Relaxed structures: Fm-3m Pd(100) on F-43m BN(110)

6 cells of Pd(100) on 5 of BN(110), with [01-3] along [1-11]; the film is strained by +3.6% and −2.3% in the plane and −0.5% along its normal. The learned potential PET-MAD placed the film on the substrate, for up to three pairs of terminations. DFT then relaxed up to 6 Å on each side of the interface, with the rest of the substrate held and the rest of the film rigid, and the same atoms of each slab alone.

The strained slab of Fm-3m Pd(100) alone (Pd36), relaxed in r2SCAN+rVV10:
36
Lattice="-5.1061 3.6106 0 -2.5531 -7.2211 0 0 0 23.04" pbc="T T F"
Pd -4.477 -4.781 6.736
Pd -1.926 -3.581 6.737
Pd -5.758 -2.378 6.737
Pd -3.208 -1.177 6.736
Pd -0.654 0.029 6.736
Pd -4.479 1.235 6.736
Pd -2.566 -5.388 8.643
Pd -6.395 -4.184 8.643
Pd -3.842 -2.981 8.645
Pd -1.289 -1.776 8.642
Pd -5.119 -0.573 8.643
Pd -2.565 0.629 8.641
Pd -4.48 -4.787 10.56
Pd -1.927 -3.583 10.56
Pd -5.758 -2.38 10.559
Pd -3.204 -1.176 10.559
Pd -0.652 0.027 10.559
Pd -4.48 1.231 10.559
Pd -2.566 -5.389 12.476
Pd -6.395 -4.186 12.476
Pd -3.842 -2.982 12.476
Pd -1.289 -1.779 12.476
Pd -5.119 -0.575 12.476
Pd -2.566 0.628 12.476
Pd -4.484 -4.791 14.395
Pd -1.931 -3.588 14.395
Pd -5.761 -2.384 14.395
Pd -3.208 -1.181 14.395
Pd -0.654 0.023 14.395
Pd -4.484 1.226 14.395
Pd -2.57 -5.392 16.304
Pd -6.4 -4.189 16.304
Pd -3.847 -2.985 16.304
Pd -1.294 -1.782 16.304
Pd -5.123 -0.578 16.304
Pd -2.57 0.625 16.304
